Relaxed structures from a DFT study of BaTiO3 (P4mm); tetragonal perovskite structure, in tension along [001]

They can include metastable forms, forms that only their symmetry keeps from distorting, and reference structures, such as a clean host or a free molecule. Many lattices were held, and may come from another functional.

The crystal (BaTiO3), relaxed in r2SCAN with its tensile strain held at 1% and its other strains free:
{"group": "P4mm", "cell": {"a": 3.963, "c": 4.159}, "sites": [["Ba", "1a", 0, 0, 0.998], ["O", "1b", 0.5, 0.5, 0.0436], ["O", "2c", 0, 0.5, 0.5236], ["Ti", "1b", 0.5, 0.5, 0.4791]]}

The crystal (BaTiO3), relaxed in r2SCAN with its tensile strain held at 2.5% and its other strains free:
{"group": "P4mm", "cell": {"a": 3.951, "c": 4.221}, "sites": [["Ba", "1a", 0, 0, 0.9944], ["O", "1b", 0.5, 0.5, 0.0483], ["O", "2c", 0, 0.5, 0.5249], ["Ti", "1b", 0.5, 0.5, 0.4755]]}

The crystal (BaTiO3), relaxed in r2SCAN with its tensile strain held at 5% and its other strains free:
{"group": "P4mm", "cell": {"a": 3.932, "c": 4.324}, "sites": [["Ba", "1a", 0, 0, 0.9877], ["O", "1b", 0.5, 0.5, 0.0557], ["O", "2c", 0, 0.5, 0.5272], ["Ti", "1b", 0.5, 0.5, 0.4703]]}

The crystal (BaTiO3), relaxed in r2SCAN with its tensile strain held at 7.5% and its other strains free:
{"group": "P4mm", "cell": {"a": 3.913, "c": 4.427}, "sites": [["Ba", "1a", 0, 0, 0.9798], ["O", "1b", 0.5, 0.5, 0.0627], ["O", "2c", 0, 0.5, 0.5298], ["Ti", "1b", 0.5, 0.5, 0.4659]]}

The crystal (BaTiO3), relaxed in r2SCAN with its tensile strain held at 10% and its other strains free:
{"group": "P4mm", "cell": {"a": 3.894, "c": 4.53}, "sites": [["Ba", "1a", 0, 0, 0.9712], ["O", "1b", 0.5, 0.5, 0.0693], ["O", "2c", 0, 0.5, 0.5327], ["Ti", "1b", 0.5, 0.5, 0.4622]]}

The crystal (BaTiO3), relaxed in r2SCAN with its tensile strain held at 8.75% and its other strains free:
{"group": "P4mm", "cell": {"a": 3.904, "c": 4.479}, "sites": [["Ba", "1a", 0, 0, 0.9757], ["O", "1b", 0.5, 0.5, 0.066], ["O", "2c", 0, 0.5, 0.5312], ["Ti", "1b", 0.5, 0.5, 0.464]]}

The crystal (BaTiO3), relaxed in r2SCAN with its tensile strain held at 8.12% and its other strains free:
{"group": "P4mm", "cell": {"a": 3.908, "c": 4.453}, "sites": [["Ba", "1a", 0, 0, 0.9778], ["O", "1b", 0.5, 0.5, 0.0643], ["O", "2c", 0, 0.5, 0.5304], ["Ti", "1b", 0.5, 0.5, 0.465]]}

The crystal (BaTiO3), relaxed in r2SCAN with its tensile strain held at 9.38% and its other strains free:
{"group": "P4mm", "cell": {"a": 3.899, "c": 4.505}, "sites": [["Ba", "1a", 0, 0, 0.9735], ["O", "1b", 0.5, 0.5, 0.0676], ["O", "2c", 0, 0.5, 0.5319], ["Ti", "1b", 0.5, 0.5, 0.4631]]}

The crystal (BaTiO3), relaxed in r2SCAN with its tensile strain held at 12.5% and its other strains free:
{"group": "P4mm", "cell": {"a": 3.876, "c": 4.633}, "sites": [["Ba", "1a", 0, 0, 0.9621], ["O", "1b", 0.5, 0.5, 0.0756], ["O", "2c", 0, 0.5, 0.5356], ["Ti", "1b", 0.5, 0.5, 0.4591]]}

The crystal (BaTiO3), relaxed in r2SCAN with its tensile strain held at 11.25% and its other strains free:
{"group": "P4mm", "cell": {"a": 3.885, "c": 4.582}, "sites": [["Ba", "1a", 0, 0, 0.9667], ["O", "1b", 0.5, 0.5, 0.0724], ["O", "2c", 0, 0.5, 0.5341], ["Ti", "1b", 0.5, 0.5, 0.4606]]}

The crystal (BaTiO3), relaxed in r2SCAN with its tensile strain held at 10.63% and its other strains free:
{"group": "P4mm", "cell": {"a": 3.89, "c": 4.556}, "sites": [["Ba", "1a", 0, 0, 0.969], ["O", "1b", 0.5, 0.5, 0.0709], ["O", "2c", 0, 0.5, 0.5334], ["Ti", "1b", 0.5, 0.5, 0.4614]]}

The crystal (BaTiO3), relaxed in r2SCAN with its tensile strain held at 11.87% and its other strains free:
{"group": "P4mm", "cell": {"a": 3.881, "c": 4.607}, "sites": [["Ba", "1a", 0, 0, 0.9645], ["O", "1b", 0.5, 0.5, 0.074], ["O", "2c", 0, 0.5, 0.5348], ["Ti", "1b", 0.5, 0.5, 0.4599]]}

The crystal (BaTiO3), relaxed in r2SCAN with its tensile strain held at 15% and its other strains free:
{"group": "P4mm", "cell": {"a": 3.859, "c": 4.736}, "sites": [["Ba", "1a", 0, 0, 0.9532], ["O", "1b", 0.5, 0.5, 0.0816], ["O", "2c", 0, 0.5, 0.5384], ["Ti", "1b", 0.5, 0.5, 0.4564]]}

The crystal (BaTiO3), relaxed in r2SCAN with its tensile strain held at 17.5% and its other strains free:
{"group": "P4mm", "cell": {"a": 3.841, "c": 4.839}, "sites": [["Ba", "1a", 0, 0, 0.9447], ["O", "1b", 0.5, 0.5, 0.0873], ["O", "2c", 0, 0.5, 0.541], ["Ti", "1b", 0.5, 0.5, 0.454]]}

The crystal (BaTiO3), relaxed in r2SCAN with its tensile strain held at 20% and its other strains free:
{"group": "P4mm", "cell": {"a": 3.823, "c": 4.942}, "sites": [["Ba", "1a", 0, 0, 0.937], ["O", "1b", 0.5, 0.5, 0.0926], ["O", "2c", 0, 0.5, 0.5433], ["Ti", "1b", 0.5, 0.5, 0.4518]]}

The crystal (BaTiO3), relaxed in r2SCAN with its tensile strain held at 22.5% and its other strains free:
{"group": "P4mm", "cell": {"a": 3.806, "c": 5.045}, "sites": [["Ba", "1a", 0, 0, 0.9298], ["O", "1b", 0.5, 0.5, 0.0976], ["O", "2c", 0, 0.5, 0.5453], ["Ti", "1b", 0.5, 0.5, 0.45]]}

The crystal (BaTiO3), relaxed in r2SCAN with its tensile strain held at 25% and its other strains free:
{"group": "P4mm", "cell": {"a": 3.789, "c": 5.148}, "sites": [["Ba", "1a", 0, 0, 0.9233], ["O", "1b", 0.5, 0.5, 0.1024], ["O", "2c", 0, 0.5, 0.547], ["Ti", "1b", 0.5, 0.5, 0.4483]]}

The crystal (BaTiO3), relaxed in r2SCAN with its tensile strain held at 27.5% and its other strains free:
{"group": "P4mm", "cell": {"a": 3.773, "c": 5.251}, "sites": [["Ba", "1a", 0, 0, 0.9175], ["O", "1b", 0.5, 0.5, 0.1069], ["O", "2c", 0, 0.5, 0.5484], ["Ti", "1b", 0.5, 0.5, 0.4468]]}

The crystal (BaTiO3), relaxed in r2SCAN with its tensile strain held at 30% and its other strains free:
{"group": "P4mm", "cell": {"a": 3.757, "c": 5.354}, "sites": [["Ba", "1a", 0, 0, 0.912], ["O", "1b", 0.5, 0.5, 0.1115], ["O", "2c", 0, 0.5, 0.5495], ["Ti", "1b", 0.5, 0.5, 0.4454]]}

The crystal (BaTiO3), relaxed in r2SCAN with its tensile strain held at 32.5% and its other strains free:
{"group": "P4mm", "cell": {"a": 3.742, "c": 5.457}, "sites": [["Ba", "1a", 0, 0, 0.907], ["O", "1b", 0.5, 0.5, 0.1156], ["O", "2c", 0, 0.5, 0.5506], ["Ti", "1b", 0.5, 0.5, 0.4442]]}

The crystal (BaTiO3), relaxed in r2SCAN with its tensile strain held at 35% and its other strains free:
{"group": "P4mm", "cell": {"a": 3.728, "c": 5.56}, "sites": [["Ba", "1a", 0, 0, 0.902], ["O", "1b", 0.5, 0.5, 0.1199], ["O", "2c", 0, 0.5, 0.5515], ["Ti", "1b", 0.5, 0.5, 0.4431]]}

The crystal (BaTiO3), relaxed in r2SCAN with its tensile strain held at 37.5% and its other strains free:
{"group": "P4mm", "cell": {"a": 3.714, "c": 5.663}, "sites": [["Ba", "1a", 0, 0, 0.8971], ["O", "1b", 0.5, 0.5, 0.1241], ["O", "2c", 0, 0.5, 0.5523], ["Ti", "1b", 0.5, 0.5, 0.4421]]}

The crystal (BaTiO3), relaxed in r2SCAN with its tensile strain held at 40% and its other strains free:
{"group": "P4mm", "cell": {"a": 3.702, "c": 5.766}, "sites": [["Ba", "1a", 0, 0, 0.8924], ["O", "1b", 0.5, 0.5, 0.1283], ["O", "2c", 0, 0.5, 0.553], ["Ti", "1b", 0.5, 0.5, 0.4414]]}

The crystal (BaTiO3), relaxed in r2SCAN with its tensile strain held at 42.5% and its other strains free:
{"group": "P4mm", "cell": {"a": 3.691, "c": 5.868}, "sites": [["Ba", "1a", 0, 0, 0.8876], ["O", "1b", 0.5, 0.5, 0.1322], ["O", "2c", 0, 0.5, 0.5538], ["Ti", "1b", 0.5, 0.5, 0.4406]]}

The crystal (BaTiO3), relaxed in r2SCAN with its tensile strain held at 45% and its other strains free:
{"group": "P4mm", "cell": {"a": 3.683, "c": 5.971}, "sites": [["Ba", "1a", 0, 0, 0.8824], ["O", "1b", 0.5, 0.5, 0.1365], ["O", "2c", 0, 0.5, 0.5545], ["Ti", "1b", 0.5, 0.5, 0.44]]}

The crystal (BaTiO3), relaxed in r2SCAN with its tensile strain held at 47.5% and its other strains free:
{"group": "P4mm", "cell": {"a": 3.676, "c": 6.074}, "sites": [["Ba", "1a", 0, 0, 0.877], ["O", "1b", 0.5, 0.5, 0.141], ["O", "2c", 0, 0.5, 0.5552], ["Ti", "1b", 0.5, 0.5, 0.4395]]}

The crystal (BaTiO3), relaxed in r2SCAN with its tensile strain held at 50% and its other strains free:
{"group": "P4mm", "cell": {"a": 3.673, "c": 6.177}, "sites": [["Ba", "1a", 0, 0, 0.8711], ["O", "1b", 0.5, 0.5, 0.1465], ["O", "2c", 0, 0.5, 0.5555], ["Ti", "1b", 0.5, 0.5, 0.4395]]}

The crystal (BaTiO3), relaxed in r2SCAN with its tensile strain held at 55% and its other strains free:
{"group": "P4mm", "cell": {"a": 3.695, "c": 6.383}, "sites": [["Ba", "1a", 0, 0, 0.8505], ["O", "1b", 0.5, 0.5, 0.1617], ["O", "2c", 0, 0.5, 0.5575], ["Ti", "1b", 0.5, 0.5, 0.4408]]}

The crystal (BaTiO3), relaxed in r2SCAN with its tensile strain held at 57.5% and its other strains free:
{"group": "P4mm", "cell": {"a": 3.716, "c": 6.486}, "sites": [["Ba", "1a", 0, 0, 0.8384], ["O", "1b", 0.5, 0.5, 0.1711], ["O", "2c", 0, 0.5, 0.558], ["Ti", "1b", 0.5, 0.5, 0.4425]]}

The crystal (BaTiO3), relaxed in r2SCAN with its tensile strain held at 52.5% and its other strains free:
{"group": "P4mm", "cell": {"a": 3.682, "c": 6.28}, "sites": [["Ba", "1a", 0, 0, 0.861], ["O", "1b", 0.5, 0.5, 0.1539], ["O", "2c", 0, 0.5, 0.5566], ["Ti", "1b", 0.5, 0.5, 0.4399]]}

The crystal (BaTiO3), relaxed in r2SCAN with its tensile strain held at 53.55% and its other strains free:
{"group": "P4mm", "cell": {"a": 3.685, "c": 6.324}, "sites": [["Ba", "1a", 0, 0, 0.8571], ["O", "1b", 0.5, 0.5, 0.1568], ["O", "2c", 0, 0.5, 0.5569], ["Ti", "1b", 0.5, 0.5, 0.4402]]}

The crystal (BaTiO3), relaxed in PBEsol with its tensile strain held at 1% and its other strains free:
{"group": "P4mm", "cell": {"a": 3.948, "c": 4.087}, "sites": [["Ba", "1a", 0, 0, 0.0007], ["O", "1b", 0.5, 0.5, 0.0366], ["O", "2c", 0, 0.5, 0.5233], ["Ti", "1b", 0.5, 0.5, 0.4842]]}

The crystal (BaTiO3), relaxed in PBEsol with its tensile strain held at 2.5% and its other strains free:
{"group": "P4mm", "cell": {"a": 3.936, "c": 4.147}, "sites": [["Ba", "1a", 0, 0, 0.9971], ["O", "1b", 0.5, 0.5, 0.0415], ["O", "2c", 0, 0.5, 0.5247], ["Ti", "1b", 0.5, 0.5, 0.4799]]}

The crystal (BaTiO3), relaxed in PBEsol with its tensile strain held at 5% and its other strains free:
{"group": "P4mm", "cell": {"a": 3.916, "c": 4.248}, "sites": [["Ba", "1a", 0, 0, 0.9901], ["O", "1b", 0.5, 0.5, 0.0493], ["O", "2c", 0, 0.5, 0.5274], ["Ti", "1b", 0.5, 0.5, 0.4738]]}

The crystal (BaTiO3), relaxed in PBEsol with its tensile strain held at 7.5% and its other strains free:
{"group": "P4mm", "cell": {"a": 3.898, "c": 4.35}, "sites": [["Ba", "1a", 0, 0, 0.9821], ["O", "1b", 0.5, 0.5, 0.0566], ["O", "2c", 0, 0.5, 0.5302], ["Ti", "1b", 0.5, 0.5, 0.4688]]}

The crystal (BaTiO3), relaxed in PBEsol with its tensile strain held at 8.75% and its other strains free:
{"group": "P4mm", "cell": {"a": 3.889, "c": 4.4}, "sites": [["Ba", "1a", 0, 0, 0.9778], ["O", "1b", 0.5, 0.5, 0.06], ["O", "2c", 0, 0.5, 0.5317], ["Ti", "1b", 0.5, 0.5, 0.4667]]}

The crystal (BaTiO3), relaxed in PBEsol with its tensile strain held at 12.5% and its other strains free:
{"group": "P4mm", "cell": {"a": 3.862, "c": 4.552}, "sites": [["Ba", "1a", 0, 0, 0.9636], ["O", "1b", 0.5, 0.5, 0.0699], ["O", "2c", 0, 0.5, 0.5367], ["Ti", "1b", 0.5, 0.5, 0.4611]]}

The crystal (BaTiO3), relaxed in PBEsol with its tensile strain held at 15% and its other strains free:
{"group": "P4mm", "cell": {"a": 3.844, "c": 4.653}, "sites": [["Ba", "1a", 0, 0, 0.9543], ["O", "1b", 0.5, 0.5, 0.0761], ["O", "2c", 0, 0.5, 0.5398], ["Ti", "1b", 0.5, 0.5, 0.4581]]}

The crystal (BaTiO3), relaxed in PBEsol with its tensile strain held at 10% and its other strains free:
{"group": "P4mm", "cell": {"a": 3.88, "c": 4.451}, "sites": [["Ba", "1a", 0, 0, 0.9732], ["O", "1b", 0.5, 0.5, 0.0634], ["O", "2c", 0, 0.5, 0.5333], ["Ti", "1b", 0.5, 0.5, 0.4647]]}

The crystal (BaTiO3), relaxed in RPBE with its tensile strain held at 1% and its other strains free:
{"group": "P4mm", "cell": {"a": 3.979, "c": 4.484}, "sites": [["Ba", "1a", 0, 0, 0.9724], ["O", "1b", 0.5, 0.5, 0.0663], ["O", "2c", 0, 0.5, 0.5323], ["Ti", "1b", 0.5, 0.5, 0.4647]]}

The crystal (BaTiO3), relaxed in RPBE with its tensile strain held at 2.5% and its other strains free:
{"group": "P4mm", "cell": {"a": 3.968, "c": 4.55}, "sites": [["Ba", "1a", 0, 0, 0.9662], ["O", "1b", 0.5, 0.5, 0.0706], ["O", "2c", 0, 0.5, 0.5343], ["Ti", "1b", 0.5, 0.5, 0.4626]]}

The crystal (BaTiO3), relaxed in RPBE with its tensile strain held at 1.75% and its other strains free:
{"group": "P4mm", "cell": {"a": 3.973, "c": 4.517}, "sites": [["Ba", "1a", 0, 0, 0.9693], ["O", "1b", 0.5, 0.5, 0.0685], ["O", "2c", 0, 0.5, 0.5333], ["Ti", "1b", 0.5, 0.5, 0.4636]]}

The crystal (BaTiO3), relaxed in RPBE with its tensile strain held at 1.38% and its other strains free:
{"group": "P4mm", "cell": {"a": 3.976, "c": 4.501}, "sites": [["Ba", "1a", 0, 0, 0.9708], ["O", "1b", 0.5, 0.5, 0.0674], ["O", "2c", 0, 0.5, 0.5328], ["Ti", "1b", 0.5, 0.5, 0.4641]]}

The crystal (BaTiO3), relaxed in RPBE with its tensile strain held at 5% and its other strains free:
{"group": "P4mm", "cell": {"a": 3.949, "c": 4.661}, "sites": [["Ba", "1a", 0, 0, 0.9558], ["O", "1b", 0.5, 0.5, 0.0775], ["O", "2c", 0, 0.5, 0.5376], ["Ti", "1b", 0.5, 0.5, 0.4594]]}

The crystal (BaTiO3), relaxed in RPBE with its tensile strain held at 7.5% and its other strains free:
{"group": "P4mm", "cell": {"a": 3.931, "c": 4.772}, "sites": [["Ba", "1a", 0, 0, 0.946], ["O", "1b", 0.5, 0.5, 0.084], ["O", "2c", 0, 0.5, 0.5406], ["Ti", "1b", 0.5, 0.5, 0.4567]]}

The crystal (BaTiO3), relaxed in RPBE with its tensile strain held at 6.25% and its other strains free:
{"group": "P4mm", "cell": {"a": 3.94, "c": 4.717}, "sites": [["Ba", "1a", 0, 0, 0.9508], ["O", "1b", 0.5, 0.5, 0.0808], ["O", "2c", 0, 0.5, 0.5392], ["Ti", "1b", 0.5, 0.5, 0.458]]}

The crystal (BaTiO3), relaxed in RPBE with its tensile strain held at 5.63% and its other strains free:
{"group": "P4mm", "cell": {"a": 3.944, "c": 4.689}, "sites": [["Ba", "1a", 0, 0, 0.9533], ["O", "1b", 0.5, 0.5, 0.0792], ["O", "2c", 0, 0.5, 0.5384], ["Ti", "1b", 0.5, 0.5, 0.4587]]}

The crystal (BaTiO3), relaxed in RPBE with its tensile strain held at 6.88% and its other strains free:
{"group": "P4mm", "cell": {"a": 3.935, "c": 4.745}, "sites": [["Ba", "1a", 0, 0, 0.9483], ["O", "1b", 0.5, 0.5, 0.0824], ["O", "2c", 0, 0.5, 0.54], ["Ti", "1b", 0.5, 0.5, 0.4573]]}

The crystal (BaTiO3), relaxed in RPBE with its tensile strain held at 10% and its other strains free:
{"group": "P4mm", "cell": {"a": 3.913, "c": 4.883}, "sites": [["Ba", "1a", 0, 0, 0.9367], ["O", "1b", 0.5, 0.5, 0.0902], ["O", "2c", 0, 0.5, 0.5434], ["Ti", "1b", 0.5, 0.5, 0.4543]]}

The crystal (BaTiO3), relaxed in RPBE with its tensile strain held at 8.75% and its other strains free:
{"group": "P4mm", "cell": {"a": 3.922, "c": 4.828}, "sites": [["Ba", "1a", 0, 0, 0.9412], ["O", "1b", 0.5, 0.5, 0.0871], ["O", "2c", 0, 0.5, 0.5421], ["Ti", "1b", 0.5, 0.5, 0.4555]]}

The crystal (BaTiO3), relaxed in RPBE with its tensile strain held at 8.12% and its other strains free:
{"group": "P4mm", "cell": {"a": 3.926, "c": 4.8}, "sites": [["Ba", "1a", 0, 0, 0.9435], ["O", "1b", 0.5, 0.5, 0.0856], ["O", "2c", 0, 0.5, 0.5414], ["Ti", "1b", 0.5, 0.5, 0.4561]]}

The crystal (BaTiO3), relaxed in RPBE with its tensile strain held at 9.38% and its other strains free:
{"group": "P4mm", "cell": {"a": 3.917, "c": 4.856}, "sites": [["Ba", "1a", 0, 0, 0.9389], ["O", "1b", 0.5, 0.5, 0.0887], ["O", "2c", 0, 0.5, 0.5427], ["Ti", "1b", 0.5, 0.5, 0.4549]]}

The crystal (BaTiO3), relaxed in RPBE with its tensile strain held at 12.5% and its other strains free:
{"group": "P4mm", "cell": {"a": 3.896, "c": 4.994}, "sites": [["Ba", "1a", 0, 0, 0.9285], ["O", "1b", 0.5, 0.5, 0.096], ["O", "2c", 0, 0.5, 0.5456], ["Ti", "1b", 0.5, 0.5, 0.4523]]}

The crystal (BaTiO3), relaxed in RPBE with its tensile strain held at 15% and its other strains free:
{"group": "P4mm", "cell": {"a": 3.879, "c": 5.105}, "sites": [["Ba", "1a", 0, 0, 0.9209], ["O", "1b", 0.5, 0.5, 0.1016], ["O", "2c", 0, 0.5, 0.5476], ["Ti", "1b", 0.5, 0.5, 0.4504]]}

The crystal (BaTiO3), relaxed in RPBE with its tensile strain held at 17.5% and its other strains free:
{"group": "P4mm", "cell": {"a": 3.862, "c": 5.216}, "sites": [["Ba", "1a", 0, 0, 0.914], ["O", "1b", 0.5, 0.5, 0.1069], ["O", "2c", 0, 0.5, 0.5492], ["Ti", "1b", 0.5, 0.5, 0.4488]]}

The crystal (BaTiO3), relaxed in RPBE with its tensile strain held at 20% and its other strains free:
{"group": "P4mm", "cell": {"a": 3.847, "c": 5.327}, "sites": [["Ba", "1a", 0, 0, 0.9075], ["O", "1b", 0.5, 0.5, 0.112], ["O", "2c", 0, 0.5, 0.5506], ["Ti", "1b", 0.5, 0.5, 0.4473]]}

The crystal (BaTiO3), relaxed in RPBE with its tensile strain held at 22.5% and its other strains free:
{"group": "P4mm", "cell": {"a": 3.833, "c": 5.438}, "sites": [["Ba", "1a", 0, 0, 0.9014], ["O", "1b", 0.5, 0.5, 0.117], ["O", "2c", 0, 0.5, 0.5518], ["Ti", "1b", 0.5, 0.5, 0.446]]}

The crystal (BaTiO3), relaxed in RPBE with its tensile strain held at 25% and its other strains free:
{"group": "P4mm", "cell": {"a": 3.819, "c": 5.549}, "sites": [["Ba", "1a", 0, 0, 0.8955], ["O", "1b", 0.5, 0.5, 0.1219], ["O", "2c", 0, 0.5, 0.5528], ["Ti", "1b", 0.5, 0.5, 0.4449]]}

The crystal (BaTiO3), relaxed in RPBE with its tensile strain held at 27.5% and its other strains free:
{"group": "P4mm", "cell": {"a": 3.808, "c": 5.66}, "sites": [["Ba", "1a", 0, 0, 0.8899], ["O", "1b", 0.5, 0.5, 0.1268], ["O", "2c", 0, 0.5, 0.5537], ["Ti", "1b", 0.5, 0.5, 0.4439]]}

The crystal (BaTiO3), relaxed in RPBE with its tensile strain held at 30% and its other strains free:
{"group": "P4mm", "cell": {"a": 3.799, "c": 5.771}, "sites": [["Ba", "1a", 0, 0, 0.8836], ["O", "1b", 0.5, 0.5, 0.132], ["O", "2c", 0, 0.5, 0.5547], ["Ti", "1b", 0.5, 0.5, 0.4431]]}

The crystal (BaTiO3), relaxed in RPBE with its tensile strain held at 32.5% and its other strains free:
{"group": "P4mm", "cell": {"a": 3.792, "c": 5.882}, "sites": [["Ba", "1a", 0, 0, 0.8773], ["O", "1b", 0.5, 0.5, 0.1372], ["O", "2c", 0, 0.5, 0.5555], ["Ti", "1b", 0.5, 0.5, 0.4425]]}

The crystal (BaTiO3), relaxed in RPBE with its tensile strain held at 35% and its other strains free:
{"group": "P4mm", "cell": {"a": 3.789, "c": 5.993}, "sites": [["Ba", "1a", 0, 0, 0.8698], ["O", "1b", 0.5, 0.5, 0.1433], ["O", "2c", 0, 0.5, 0.5563], ["Ti", "1b", 0.5, 0.5, 0.4423]]}

The crystal (BaTiO3), relaxed in RPBE with its tensile strain held at 37.5% and its other strains free:
{"group": "P4mm", "cell": {"a": 3.794, "c": 6.104}, "sites": [["Ba", "1a", 0, 0, 0.8608], ["O", "1b", 0.5, 0.5, 0.1503], ["O", "2c", 0, 0.5, 0.5572], ["Ti", "1b", 0.5, 0.5, 0.4424]]}

The crystal (BaTiO3), relaxed in RPBE with its tensile strain held at 42.5% and its other strains free:
{"group": "P4mm", "cell": {"a": 3.823, "c": 6.326}, "sites": [["Ba", "1a", 0, 0, 0.8391], ["O", "1b", 0.5, 0.5, 0.1667], ["O", "2c", 0, 0.5, 0.559], ["Ti", "1b", 0.5, 0.5, 0.4443]]}

The crystal (BaTiO3), relaxed in RPBE with its tensile strain held at 45% and its other strains free:
{"group": "P4mm", "cell": {"a": 3.843, "c": 6.437}, "sites": [["Ba", "1a", 0, 0, 0.8283], ["O", "1b", 0.5, 0.5, 0.1754], ["O", "2c", 0, 0.5, 0.5593], ["Ti", "1b", 0.5, 0.5, 0.4457]]}

The crystal (BaTiO3), relaxed in RPBE with its tensile strain held at 40% and its other strains free:
{"group": "P4mm", "cell": {"a": 3.806, "c": 6.215}, "sites": [["Ba", "1a", 0, 0, 0.8504], ["O", "1b", 0.5, 0.5, 0.1582], ["O", "2c", 0, 0.5, 0.5581], ["Ti", "1b", 0.5, 0.5, 0.4432]]}
